Relaxed point defects in Al2MgGeP4 (Pmn21)

Each is one defect in a periodic cell, named by the atoms that it adds and removes. Nearby atoms may have rearranged, and its site needn't be the most stable one. Unless it was free, the lattice is the bulk crystal's, which may come from another functional.

One interstitial P atom (Al16Ge8Mg8P33, charge +3), loosely relaxed in r2SCAN:
65
Lattice="7.905 6.7189 -6.4151 7.905 -6.7189 -6.4151 -7.905 6.7189 -6.4151" pbc="T T T"
P 7.928 5.642 -16.744
Al 5.918 4.51 -16.083
Al 9.861 4.431 -16.036
P 7.897 1.313 -13.74
P 9.979 4.443 -13.672
P 2.052 4.501 -13.719
P 5.82 4.501 -13.714
P 2.046 11.184 -13.673
P 3.936 7.853 -13.565
P 3.934 1.027 -13.501
P 11.839 1.061 -13.48
Al 1.971 2.266 -12.981
Al 5.899 2.265 -12.977
Ge 3.935 5.624 -12.985
Mg 7.914 5.619 -12.869
Al 1.969 8.99 -12.852
Al 9.867 2.246 -12.848
P 3.931 3.142 -11.157
P 1.866 2.392 -10.561
P 6.003 2.391 -10.56
P 3.934 5.306 -10.562
P 3.933 -1.36 -10.528
P 11.84 -1.26 -10.523
P -1.798 2.287 -10.468
P 9.662 2.288 -10.468
P -1.909 9.015 -10.458
P 1.857 8.953 -10.484
P 7.844 -1.078 -10.33
P -0.08 5.718 -10.343
P 7.946 5.715 -10.343
Al 9.856 -2.209 -9.672
Mg 11.838 1.122 -9.706
Al 5.911 -2.289 -9.621
Al -1.982 4.492 -9.615
Al 9.851 4.493 -9.617
Al 1.799 4.592 -9.562
Al 6.066 4.589 -9.561
Ge -0.038 7.936 -9.646
Mg 3.931 7.915 -9.557
Mg 3.938 0.897 -9.542
Ge -0.073 1.082 -9.531
Ge 7.941 1.081 -9.53
P 7.879 -5.407 -7.326
P 5.801 -2.277 -7.257
P -0.006 1.294 -7.25
P -2.082 4.466 -7.255
P 7.875 1.295 -7.248
P 2.054 4.459 -7.238
P 5.815 4.458 -7.236
P 3.934 1.053 -7.076
Mg 7.865 -1.1 -6.455
Mg -0.031 5.67 -6.45
Mg 7.9 5.669 -6.451
Al 5.908 -4.475 -6.434
Ge 3.938 -1.199 -6.415
Al 1.988 2.249 -6.409
Al 5.881 2.249 -6.408
Al -2.004 2.272 -6.436
Ge -3.971 5.507 -6.438
Ge 3.934 5.547 -6.43
P 3.935 -1.324 -4.086
P -1.898 2.232 -4.069
P 1.868 2.293 -4.044
Mg 3.933 1.067 -3.246
Ge -0.003 1.214 -3.231

One interstitial P atom (Al16Ge8Mg8P33, charge -1), loosely relaxed in r2SCAN:
65
Lattice="7.905 6.7189 -6.4151 7.905 -6.7189 -6.4151 -7.905 6.7189 -6.4151" pbc="T T T"
P 7.67 5.434 -16.627
Al 9.809 4.559 -16.058
Al 5.758 4.31 -15.978
P 7.883 1.367 -13.688
P 2.041 4.485 -13.716
P 9.974 4.492 -13.679
P 3.969 1.018 -13.557
P 5.744 4.432 -13.609
P 2.056 11.203 -13.646
P 11.854 1.084 -13.5
P 3.925 7.813 -13.522
Mg 7.861 5.611 -12.855
Al 5.854 2.231 -12.771
Al 2.054 2.269 -12.849
Al 9.898 2.283 -12.834
Ge 3.893 5.579 -12.811
Al 1.972 8.994 -12.819
Mg 0.043 12.468 -12.728
P 1.699 0.926 -10.737
P 2.761 2.856 -10.689
P 4.011 -1.436 -10.508
P 11.816 -1.275 -10.486
P -1.88 2.288 -10.476
P 9.829 2.285 -10.457
P 4.028 5.666 -10.468
P -1.96 8.887 -10.48
P 6.035 2.242 -10.403
P 1.828 9.043 -10.447
P 7.902 -1.008 -10.327
P 7.909 5.635 -10.312
P 0.012 5.7 -10.291
Al 9.826 -2.207 -9.659
Al 6.016 -2.252 -9.622
Mg 4.034 0.938 -9.608
Ge -0.21 0.961 -9.569
Mg 11.874 1.103 -9.637
Ge 7.953 1.221 -9.627
Al -1.939 4.485 -9.625
Al 5.911 4.492 -9.618
Al 9.867 4.479 -9.613
Al 2.043 4.706 -9.565
Ge -0.034 7.939 -9.612
Mg 3.955 7.997 -9.614
P 7.923 -5.374 -7.325
P -0.037 1.282 -7.272
P 7.902 1.318 -7.284
P -2.068 4.457 -7.261
P 5.824 -2.24 -7.245
P 2.066 4.503 -7.217
P 5.857 4.508 -7.229
P 3.932 1.083 -7.111
Al 1.966 2.261 -6.451
Al 5.926 -4.462 -6.441
Ge 3.94 -1.156 -6.418
Mg 7.905 -1.06 -6.425
Al -2.015 2.256 -6.425
Al 5.901 2.279 -6.442
Ge -3.944 5.526 -6.416
Ge 3.962 5.558 -6.404
Mg -0.021 5.697 -6.446
P 3.958 -1.33 -4.088
P -1.835 2.296 -4.063
P 1.857 2.279 -4.068
Mg 3.888 1.022 -3.245
Ge -0.012 1.163 -3.233

One interstitial P atom (Al16Ge8Mg8P33, charge +2, atomic moments summing to 0.5 μB), loosely relaxed in r2SCAN:
65
Lattice="7.905 6.7189 -6.4151 7.905 -6.7189 -6.4151 -7.905 6.7189 -6.4151" pbc="T T T"
P 7.9 5.621 -16.72
Al 5.903 4.491 -16.052
Al 9.824 4.428 -15.978
P 7.923 1.283 -13.711
P 5.794 4.495 -13.685
P 2.02 4.601 -13.748
P 9.961 4.446 -13.616
P 2.037 11.155 -13.648
P 11.825 1.046 -13.52
P 3.931 7.785 -13.507
P 3.879 1.061 -13.226
Al 1.734 2.414 -13.09
Al 6.014 2.316 -12.892
Al 9.897 2.233 -12.816
Ge 3.927 5.561 -12.818
Mg 7.884 5.636 -12.848
Al 1.971 8.952 -12.817
P 3.679 2.312 -11.393
P 1.581 2.459 -10.673
P 3.931 -1.442 -10.454
P 11.83 -1.3 -10.526
P 6.102 2.297 -10.488
P 3.929 5.442 -10.482
P -1.878 2.262 -10.446
P 9.785 2.258 -10.44
P -1.912 8.993 -10.413
P 1.84 8.976 -10.45
P 7.853 -1.06 -10.318
P 7.888 5.629 -10.32
P -0.054 5.693 -10.296
Al 9.828 -2.206 -9.69
Al 5.954 -2.306 -9.585
Ge -0.069 1.091 -9.587
Ge 7.961 1.137 -9.574
Mg 11.854 1.055 -9.623
Al -1.982 4.473 -9.603
Al 5.921 4.509 -9.599
Al 9.843 4.465 -9.604
Al 1.912 4.595 -9.603
Mg 3.925 7.827 -9.634
Ge -0.025 7.913 -9.621
Mg 4.248 0.78 -9.441
P 7.788 -5.482 -7.352
P -0.014 1.301 -7.278
P 7.874 1.318 -7.26
P 5.799 -2.273 -7.212
P 2.052 4.443 -7.249
P 5.8 4.444 -7.239
P -2.095 4.462 -7.237
P 3.929 1.049 -7.023
Al 5.852 -4.488 -6.412
Ge 3.927 -1.196 -6.357
Mg 7.843 -1.047 -6.408
Al -2.02 2.248 -6.43
Al 1.968 2.249 -6.401
Al 5.885 2.257 -6.377
Ge 3.93 5.537 -6.433
Mg -0.023 5.636 -6.432
Mg 7.88 5.61 -6.421
Ge -3.991 5.428 -6.348
P -1.899 2.248 -4.065
P 3.929 -1.286 -4.014
P 1.832 2.266 -4.018
Ge -0.055 1.143 -3.26
Mg 3.909 1.121 -3.22

One interstitial Mg atom (Al16Ge8Mg9P32, charge +2), relaxed in r2SCAN:
65
Lattice="7.905 6.7189 -6.4151 7.905 -6.7189 -6.4151 -7.905 6.7189 -6.4151" pbc="T T T"
P 7.905 5.621 -16.723
Al 5.929 4.469 -16.039
Al 9.882 4.469 -16.04
P 7.906 1.281 -13.737
P 5.797 4.452 -13.67
P 10.016 4.451 -13.672
P 2.111 11.2 -13.66
P 4.053 0.988 -13.56
P 11.759 0.988 -13.56
P 2.023 4.397 -13.606
P 3.946 7.753 -13.524
Al 2.141 2.102 -12.905
Al 5.939 2.254 -12.856
Al 9.873 2.253 -12.855
Ge 3.929 5.522 -12.812
Mg 7.907 5.596 -12.831
Al 2.035 9.005 -12.841
Mg 0.001 3.499 -11.85
P 3.967 -1.296 -10.478
P 11.844 -1.296 -10.477
P -1.841 2.262 -10.48
P 1.842 2.262 -10.48
P 6.026 2.297 -10.488
P 9.785 2.296 -10.488
P 3.948 5.41 -10.489
P -1.884 8.988 -10.477
P 1.886 8.987 -10.476
P 7.906 -1.029 -10.266
P 0.001 5.65 -10.344
P 7.906 5.671 -10.281
Mg 3.987 1.085 -9.65
Ge 7.905 1.232 -9.673
Mg 3.95 7.791 -9.681
Ge 0.001 7.938 -9.657
Al 5.964 -2.241 -9.608
Al 9.847 -2.241 -9.608
Ge 0.001 1.097 -9.577
Mg 11.825 1.085 -9.649
Al -1.987 4.492 -9.573
Al 1.99 4.492 -9.573
Al 5.945 4.49 -9.619
Al 9.867 4.49 -9.618
P 7.907 1.528 -7.363
P 7.907 -5.414 -7.257
P 0 1.257 -7.261
P 5.883 -2.322 -7.19
P -2.046 4.407 -7.219
P 2.05 4.407 -7.219
P 5.797 4.481 -7.245
P 3.961 1.036 -7.109
Mg 7.905 -0.765 -6.622
Al 5.766 -4.617 -6.489
Ge 3.977 -1.195 -6.397
Al -1.991 2.198 -6.399
Al 1.992 2.198 -6.4
Al 5.874 2.285 -6.427
Ge -3.909 5.501 -6.399
Ge 3.912 5.501 -6.398
Mg 0.002 5.635 -6.398
Mg 7.906 5.606 -6.428
P 3.959 -1.309 -4.074
P -1.87 2.27 -4.021
P 1.874 2.27 -4.021
Mg 3.958 1.071 -3.266
Ge 0.002 1.186 -3.206

One interstitial Al atom (Al17Ge8Mg8P32, charge +3), relaxed in r2SCAN:
65
Lattice="7.905 6.7189 -6.4151 7.905 -6.7189 -6.4151 -7.905 6.7189 -6.4151" pbc="T T T"
P 7.907 5.611 -16.729
Al 5.926 4.46 -16.05
Al 9.888 4.46 -16.05
P 7.906 1.268 -13.785
P 5.787 4.446 -13.684
P 10.027 4.445 -13.684
P 2.101 11.21 -13.671
P 4.074 0.96 -13.572
P 11.74 0.96 -13.572
P 2.019 4.354 -13.598
P 3.95 7.757 -13.562
Al 2.175 2.073 -12.922
Al 5.948 2.246 -12.876
Al 9.866 2.245 -12.877
Al 2.034 9.008 -12.87
Ge 3.927 5.531 -12.822
Mg 7.907 5.579 -12.824
Al 0.001 3.462 -11.917
P 3.965 -1.282 -10.483
P 11.849 -1.282 -10.483
P -1.753 2.322 -10.541
P 1.755 2.321 -10.54
P 6.037 2.314 -10.509
P 9.777 2.314 -10.51
P 3.949 5.418 -10.504
P -1.891 8.984 -10.507
P 1.895 8.983 -10.507
P 0.002 5.583 -10.37
P 7.907 -1.018 -10.272
P 7.907 5.701 -10.264
Mg 3.99 1.11 -9.697
Mg 11.823 1.11 -9.696
Ge 7.908 1.24 -9.682
Mg 3.948 7.792 -9.687
Ge 0.002 7.943 -9.71
Al 5.97 -2.231 -9.624
Al 9.843 -2.23 -9.624
Ge 0.001 1.069 -9.564
Al -2.001 4.514 -9.566
Al 2.004 4.514 -9.567
Al 5.947 4.504 -9.629
Al 9.867 4.504 -9.629
P 7.907 1.502 -7.369
P 0.002 1.238 -7.259
P 5.808 4.491 -7.256
P 7.907 -5.345 -7.249
P 5.89 -2.365 -7.182
P -2.042 4.391 -7.223
P 2.046 4.39 -7.223
P 3.959 1.038 -7.147
Mg 7.908 -0.796 -6.652
Al 5.735 -4.647 -6.507
Al 5.875 2.289 -6.455
Ge 3.982 -1.188 -6.407
Al -1.991 2.185 -6.408
Al 1.995 2.184 -6.408
Ge -3.905 5.478 -6.406
Ge 3.909 5.478 -6.406
Mg 0.002 5.631 -6.406
Mg 7.907 5.625 -6.43
P 3.959 -1.301 -4.088
P -1.881 2.283 -4.029
P 1.886 2.283 -4.028
Mg 3.961 1.073 -3.272
Ge 0.002 1.227 -3.228

One interstitial Al atom (Al17Ge8Mg8P32, charge +2, atomic moments summing to 0.4 μB), loosely relaxed in r2SCAN:
65
Lattice="7.905 6.7189 -6.4151 7.905 -6.7189 -6.4151 -7.905 6.7189 -6.4151" pbc="T T T"
P 7.907 5.615 -16.735
Al 5.93 4.459 -16.054
Al 9.884 4.459 -16.054
P 7.907 1.266 -13.747
P 5.811 4.445 -13.684
P 10.003 4.445 -13.685
P 2.109 11.199 -13.67
P 4.064 0.981 -13.571
P 11.75 0.98 -13.571
P 2.019 4.397 -13.6
P 3.952 7.757 -13.55
Al 2.156 2.106 -12.927
Al 5.951 2.249 -12.866
Al 9.863 2.249 -12.867
Al 2.036 8.999 -12.857
Ge 3.945 5.526 -12.831
Mg 7.907 5.59 -12.833
Al 0.001 3.46 -11.888
P 3.969 -1.294 -10.487
P 11.846 -1.294 -10.487
P -1.802 2.291 -10.528
P 1.806 2.292 -10.528
P 6.031 2.304 -10.499
P 9.783 2.304 -10.499
P 3.962 5.421 -10.507
P -1.886 8.985 -10.497
P 1.889 8.985 -10.497
P 0.001 5.601 -10.412
P 7.907 -1.023 -10.275
P 7.907 5.684 -10.281
Mg 3.982 1.092 -9.681
Mg 11.832 1.092 -9.681
Ge 7.907 1.238 -9.676
Mg 3.947 7.797 -9.691
Ge 0.002 7.92 -9.678
Al 5.969 -2.235 -9.614
Al 9.845 -2.235 -9.614
Ge 0.002 1.085 -9.579
Al -1.994 4.509 -9.603
Al 1.997 4.51 -9.604
Al 5.949 4.496 -9.626
Al 9.865 4.496 -9.627
P 7.907 1.513 -7.369
P 7.906 -5.392 -7.257
P 0.002 1.249 -7.265
P 5.8 4.48 -7.254
P 5.889 -2.322 -7.184
P -2.044 4.404 -7.246
P 2.048 4.403 -7.247
P 3.956 1.037 -7.135
Mg 7.907 -0.794 -6.627
Al 5.752 -4.613 -6.512
Ge 3.964 -1.194 -6.416
Al -1.991 2.2 -6.415
Al 1.994 2.2 -6.415
Al 5.872 2.28 -6.442
Ge -3.905 5.493 -6.412
Ge 3.908 5.492 -6.412
Mg 0.002 5.626 -6.409
Mg 7.907 5.605 -6.438
P 3.947 -1.298 -4.091
P -1.875 2.28 -4.032
P 1.878 2.28 -4.032
Mg 3.961 1.078 -3.276
Ge 0.002 1.204 -3.221

One interstitial Ge atom (Al16Ge9Mg8P32, charge +2), relaxed in r2SCAN:
65
Lattice="7.905 6.7189 -6.4151 7.905 -6.7189 -6.4151 -7.905 6.7189 -6.4151" pbc="T T T"
P 7.922 5.634 -16.719
Al 5.95 4.477 -16.038
Al 9.895 4.478 -16.038
P 7.92 1.283 -13.727
P 5.838 4.459 -13.669
P 10.008 4.456 -13.67
P 2.127 11.205 -13.655
P 4.068 1 -13.554
P 11.775 1.003 -13.555
P 2.079 4.426 -13.619
P 3.967 7.766 -13.522
Al 2.154 2.126 -12.908
Al 5.958 2.26 -12.851
Al 9.884 2.258 -12.85
Ge 3.98 5.537 -12.809
Mg 7.923 5.615 -12.824
Al 2.051 9.008 -12.836
Mg 0.016 12.312 -12.835
Ge 0.016 3.517 -11.868
P 3.98 -1.292 -10.481
P 11.865 -1.29 -10.479
P -1.833 2.276 -10.482
P 1.865 2.276 -10.48
P 6.043 2.306 -10.484
P 9.799 2.308 -10.483
P 3.982 5.431 -10.488
P -1.869 8.999 -10.475
P 1.9 8.998 -10.473
P 7.923 -1.014 -10.264
P 0.017 5.656 -10.349
P 7.922 5.68 -10.276
Ge 7.922 1.248 -9.661
Mg 3.964 7.808 -9.673
Al 5.98 -2.229 -9.62
Al 9.865 -2.229 -9.62
Ge 0.016 1.108 -9.57
Mg 4.017 1.079 -9.642
Mg 11.825 1.08 -9.642
Al -1.985 4.516 -9.578
Al 2.02 4.517 -9.579
Al 5.965 4.497 -9.611
Al 9.881 4.5 -9.611
Ge 0.015 7.952 -9.648
P 7.926 1.52 -7.351
P 7.925 -5.431 -7.266
P 0.014 1.273 -7.257
P 5.859 -2.294 -7.203
P -2.03 4.424 -7.224
P 2.068 4.423 -7.225
P 5.81 4.484 -7.239
P 3.971 1.05 -7.106
Mg 7.925 -0.798 -6.635
Al 5.787 -4.595 -6.496
Ge 3.96 -1.179 -6.396
Al -1.976 2.218 -6.402
Al 2.007 2.217 -6.403
Al 5.893 2.286 -6.423
Ge -3.894 5.512 -6.402
Ge 3.929 5.515 -6.401
Mg 0.019 5.64 -6.396
P 3.959 -1.287 -4.075
P -1.856 2.282 -4.022
P 1.891 2.282 -4.023
Mg 3.975 1.089 -3.257
Ge 0.018 1.197 -3.216

One interstitial Ge atom (Al16Ge9Mg8P32, charge +1, atomic moments summing to 0.4 μB), loosely relaxed in r2SCAN:
65
Lattice="7.905 6.7189 -6.4151 7.905 -6.7189 -6.4151 -7.905 6.7189 -6.4151" pbc="T T T"
P 7.923 5.633 -16.726
Al 5.939 4.485 -16.047
Al 9.906 4.485 -16.048
P 7.921 1.304 -13.691
P 5.832 4.46 -13.678
P 10.014 4.459 -13.68
P 2.125 11.211 -13.656
P 4.074 1.016 -13.556
P 11.771 1.018 -13.557
P 2.071 4.419 -13.619
P 3.964 7.771 -13.513
Al 2.137 2.119 -12.912
Al 5.96 2.268 -12.837
Al 9.883 2.267 -12.838
Ge 3.971 5.536 -12.81
Mg 7.923 5.604 -12.844
Al 2.045 9.015 -12.828
Ge 0.017 3.471 -11.826
P 3.995 -1.279 -10.483
P 11.851 -1.277 -10.481
P -1.854 2.257 -10.475
P 1.889 2.258 -10.473
P 6.036 2.307 -10.471
P 9.807 2.308 -10.471
P 3.974 5.434 -10.485
P -1.875 9.019 -10.472
P 1.908 9.018 -10.472
P 0.016 5.651 -10.366
P 7.923 -1.023 -10.266
P 7.922 5.642 -10.306
Ge 7.922 1.244 -9.66
Mg 3.957 7.815 -9.677
Al 5.984 -2.241 -9.617
Al 9.862 -2.241 -9.616
Ge 0.018 1.107 -9.577
Mg 4.024 1.079 -9.627
Mg 11.819 1.081 -9.628
Al -1.968 4.508 -9.594
Al 2.001 4.509 -9.593
Al 5.961 4.499 -9.612
Al 9.883 4.499 -9.612
Ge 0.016 7.959 -9.629
P 7.923 -5.414 -7.293
P 0.015 1.272 -7.259
P 7.925 1.502 -7.344
P 5.866 -2.301 -7.203
P -2.029 4.426 -7.233
P 2.065 4.425 -7.232
P 5.813 4.492 -7.241
P 3.976 1.055 -7.097
Mg 7.922 -0.82 -6.6
Al 5.804 -4.601 -6.499
Ge 3.968 -1.18 -6.395
Al -1.979 2.222 -6.403
Al 2.01 2.22 -6.403
Al 5.898 2.295 -6.414
Ge -3.89 5.525 -6.408
Ge 3.925 5.526 -6.406
Mg 7.922 5.623 -6.433
Mg 0.018 5.652 -6.403
P 3.965 -1.286 -4.07
P -1.857 2.272 -4.029
P 1.892 2.273 -4.029
Mg 3.981 1.096 -3.262
Ge 0.018 1.161 -3.231

P in place of one Mg atom (Al16Ge8Mg7P33, charge +3), relaxed in r2SCAN:
64
Lattice="7.905 6.7189 -6.4151 7.905 -6.7189 -6.4151 -7.905 6.7189 -6.4151" pbc="T T T"
P 7.908 5.655 -16.655
Al 5.921 4.489 -16.036
Al 9.894 4.488 -16.036
P 7.907 1.329 -13.785
P 5.691 4.415 -13.67
P 10.126 4.413 -13.67
P 2.035 11.134 -13.683
P 1.89 4.578 -13.601
P 3.908 1.073 -13.498
P 11.907 1.073 -13.498
P 3.981 7.803 -13.543
Mg 7.909 5.583 -12.921
Al 1.916 2.216 -12.799
Al 5.89 2.208 -12.835
Al 9.925 2.206 -12.835
Ge 3.932 5.628 -12.771
Al 2.058 8.939 -12.81
Mg 0.002 12.336 -12.787
P 3.973 -1.318 -10.51
P 11.842 -1.318 -10.509
P 3.974 5.441 -10.471
P 0.002 5.672 -10.542
P -1.904 9 -10.464
P 1.908 8.999 -10.464
P 7.907 -1.058 -10.382
P -1.858 2.241 -10.447
P 1.864 2.241 -10.448
P 6.04 2.248 -10.441
P 9.776 2.249 -10.441
P 7.907 5.662 -10.367
Al 5.993 -2.22 -9.68
Al 9.821 -2.219 -9.679
Mg 3.954 1.06 -9.674
Ge 7.908 1.124 -9.678
Mg 11.862 1.06 -9.675
Al -2.019 4.434 -9.678
Al 2.023 4.434 -9.679
Ge 0.002 7.989 -9.711
Ge 0.004 1.176 -9.571
Al 5.985 4.473 -9.645
Al 9.83 4.473 -9.645
Mg -3.961 7.816 -9.608
Mg 3.966 7.816 -9.608
P 7.908 -5.467 -7.313
P 5.875 4.415 -7.268
P -2.068 4.488 -7.302
P 2.074 4.487 -7.302
P 6.019 -2.142 -7.186
P 7.908 1.076 -7.215
P 0.002 1.286 -7.249
P 3.93 1.083 -7.128
Mg 0.003 5.677 -6.496
Al 5.994 -4.503 -6.383
Ge 3.98 -1.091 -6.355
P 7.908 -1.058 -6.438
Al 5.852 2.219 -6.395
Al -1.969 2.282 -6.41
Al 1.975 2.282 -6.41
Ge -3.98 5.525 -6.442
Ge 3.985 5.525 -6.441
P 3.936 -1.277 -4.056
P -1.873 2.282 -4.02
P 1.879 2.283 -4.02
Ge 0.004 1.168 -3.24

P in place of one Mg atom (Al16Ge8Mg7P33, charge +1), relaxed in r2SCAN:
64
Lattice="7.905 6.7189 -6.4151 7.905 -6.7189 -6.4151 -7.905 6.7189 -6.4151" pbc="T T T"
P 7.907 5.692 -16.758
Al 5.973 4.493 -16.052
Al 9.842 4.493 -16.054
P 7.908 1.23 -13.734
P 5.917 4.417 -13.676
P 9.899 4.417 -13.678
P 2.051 11.113 -13.661
P 2.175 4.553 -13.611
P 3.93 1.073 -13.513
P 11.887 1.074 -13.512
P 4.006 7.776 -13.529
Al 5.933 2.204 -12.836
Al 9.884 2.204 -12.836
Al 1.994 2.289 -12.831
Ge 4.095 5.556 -12.823
Mg 7.909 5.673 -12.825
Al 2.045 8.896 -12.798
P 3.944 -1.308 -10.507
P 11.871 -1.309 -10.508
P -1.87 2.27 -10.466
P 1.875 2.271 -10.468
P 4.01 5.43 -10.499
P 0.002 5.701 -10.538
P 6.054 2.236 -10.435
P 9.761 2.235 -10.435
P -1.89 8.987 -10.444
P 1.894 8.986 -10.444
P 7.908 -1.112 -10.275
P 7.907 5.681 -10.291
Mg 3.949 1.075 -9.658
Mg 11.866 1.073 -9.658
Al -1.995 4.484 -9.719
Al 2.001 4.484 -9.72
Ge 0.002 7.936 -9.664
Al 5.92 -2.235 -9.6
Al 9.897 -2.235 -9.6
Ge 7.908 1.1 -9.611
Ge 0.003 1.194 -9.625
Al 5.976 4.457 -9.617
Al 9.839 4.457 -9.617
Mg 3.98 7.805 -9.631
P 7.908 -5.352 -7.3
P 0.002 1.319 -7.291
P -2.07 4.494 -7.321
P 2.075 4.494 -7.32
P 5.735 -2.166 -7.195
P 7.907 1.112 -7.184
P 5.861 4.393 -7.245
P 3.904 1.057 -7.114
P 7.906 -1.124 -6.494
Mg 7.908 5.676 -6.467
Al 5.918 -4.43 -6.414
Ge 3.814 -1.163 -6.407
Al 5.865 2.177 -6.383
Al -1.975 2.295 -6.441
Al 1.979 2.294 -6.442
Ge -3.973 5.528 -6.439
Ge 3.979 5.529 -6.44
Mg 0.003 5.602 -6.406
P 3.901 -1.289 -4.083
P -1.873 2.293 -4.051
P 1.877 2.293 -4.051
Mg 3.93 1.087 -3.217
Ge 0.003 1.211 -3.218

P in place of one Mg atom (Al16Ge8Mg7P33, charge +2, atomic moments summing to 0.5 μB), loosely relaxed in r2SCAN:
64
Lattice="7.905 6.7189 -6.4151 7.905 -6.7189 -6.4151 -7.905 6.7189 -6.4151" pbc="T T T"
P 7.908 5.67 -16.71
Al 5.946 4.491 -16.044
Al 9.869 4.491 -16.044
P 7.908 1.281 -13.756
P 5.802 4.417 -13.672
P 10.014 4.417 -13.672
P 2.044 11.126 -13.674
P 2.047 4.557 -13.614
P 3.922 1.073 -13.506
P 11.894 1.073 -13.506
P 3.99 7.792 -13.535
Mg 7.908 5.62 -12.877
Al 5.912 2.207 -12.833
Al 9.905 2.207 -12.833
Al 1.956 2.25 -12.815
Ge 4.009 5.594 -12.798
Al 2.048 8.922 -12.806
P 3.957 -1.31 -10.509
P 11.857 -1.31 -10.509
P -1.863 2.258 -10.457
P 1.868 2.258 -10.457
P 3.987 5.435 -10.486
P 0.003 5.691 -10.521
P -1.894 8.994 -10.454
P 1.901 8.994 -10.454
P 6.045 2.244 -10.437
P 9.769 2.243 -10.437
P 7.907 -1.085 -10.33
P 7.907 5.672 -10.331
Mg 3.95 1.07 -9.665
Mg 11.865 1.07 -9.665
Al -2.003 4.461 -9.693
Al 2.009 4.461 -9.693
Ge 0.004 7.963 -9.682
Al 5.957 -2.228 -9.645
Al 9.858 -2.228 -9.645
Ge 7.907 1.113 -9.646
Ge 0.003 1.182 -9.601
Al 5.979 4.468 -9.633
Al 9.836 4.468 -9.634
Mg 3.971 7.811 -9.621
P 7.908 -5.412 -7.305
P 0.003 1.298 -7.274
P 5.867 4.407 -7.258
P -2.07 4.488 -7.307
P 2.075 4.487 -7.307
P 5.863 -2.163 -7.198
P 7.907 1.1 -7.203
P 3.921 1.071 -7.12
P 7.908 -1.092 -6.46
Mg 0.003 5.641 -6.452
Al 5.955 -4.469 -6.4
Ge 3.902 -1.127 -6.381
Al 5.862 2.203 -6.39
Al -1.971 2.283 -6.425
Al 1.977 2.283 -6.424
Ge -3.976 5.528 -6.441
Ge 3.982 5.527 -6.44
Mg 7.908 5.645 -6.42
P 3.923 -1.284 -4.069
P -1.873 2.284 -4.036
P 1.878 2.284 -4.036
Mg 3.939 1.092 -3.206
Ge 0.002 1.187 -3.227

Mg in place of one P atom (Al16Ge8Mg9P31, charge +1), loosely relaxed in r2SCAN:
64
Lattice="7.905 6.7189 -6.4151 7.905 -6.7189 -6.4151 -7.905 6.7189 -6.4151" pbc="T T T"
P 7.851 5.484 -16.615
Al 9.863 4.406 -16.052
Mg 4.08 7.868 -16.094
Al 5.876 4.387 -15.999
Al 2.17 2.191 -14.098
P 7.925 1.319 -13.691
P 10.007 4.423 -13.668
P 2.079 11.165 -13.652
P 5.8 4.432 -13.631
P 2.032 4.473 -13.584
P 4.068 0.997 -13.542
P 3.974 7.755 -13.535
P 11.886 1.053 -13.43
Mg 7.917 5.603 -12.859
Al 9.908 2.244 -12.798
Al 5.951 2.255 -12.786
Ge 3.973 5.543 -12.771
Al 2.024 8.949 -12.838
Mg 0.025 12.291 -12.717
Mg 0.838 2.926 -11.478
P 3.892 -1.19 -10.473
P 1.903 8.943 -10.472
P -1.926 8.954 -10.492
P 11.856 -1.264 -10.439
P -1.533 2.232 -10.42
P 5.917 2.265 -10.412
P 9.763 2.257 -10.427
P 4.027 5.505 -10.442
P 7.85 -1.013 -10.335
P 7.93 5.652 -10.302
P 0.099 5.661 -10.24
Mg 3.576 1.259 -9.703
Mg -3.822 7.608 -9.693
Al 5.902 -2.17 -9.614
Al 9.806 -2.091 -9.592
Ge 7.845 1.205 -9.62
Al -1.854 4.437 -9.596
Al 2.087 4.457 -9.588
Al 5.967 4.485 -9.601
Al 9.88 4.461 -9.605
Mg 3.948 7.832 -9.555
Ge -0.007 7.933 -9.627
Ge 0.421 0.963 -9.502
P 7.903 1.354 -7.295
P 7.939 -5.47 -7.241
P 5.861 -2.268 -7.233
P 0.048 1.283 -7.158
P -2.071 4.411 -7.222
P 2.117 4.411 -7.185
P 5.845 4.482 -7.22
P 3.932 1.051 -7.113
Mg 0.012 5.64 -6.477
Al 5.922 -4.469 -6.364
Ge 3.961 -1.205 -6.431
Mg 7.842 -0.953 -6.382
Al -1.98 2.206 -6.389
Al 5.893 2.265 -6.441
Ge -3.953 5.493 -6.401
Ge 3.971 5.53 -6.354
Al 2.038 2.218 -6.31
P 4.013 -1.45 -4.103
P -1.925 2.327 -4.015
P 1.873 2.28 -3.806
Ge -0.107 1.155 -3.204
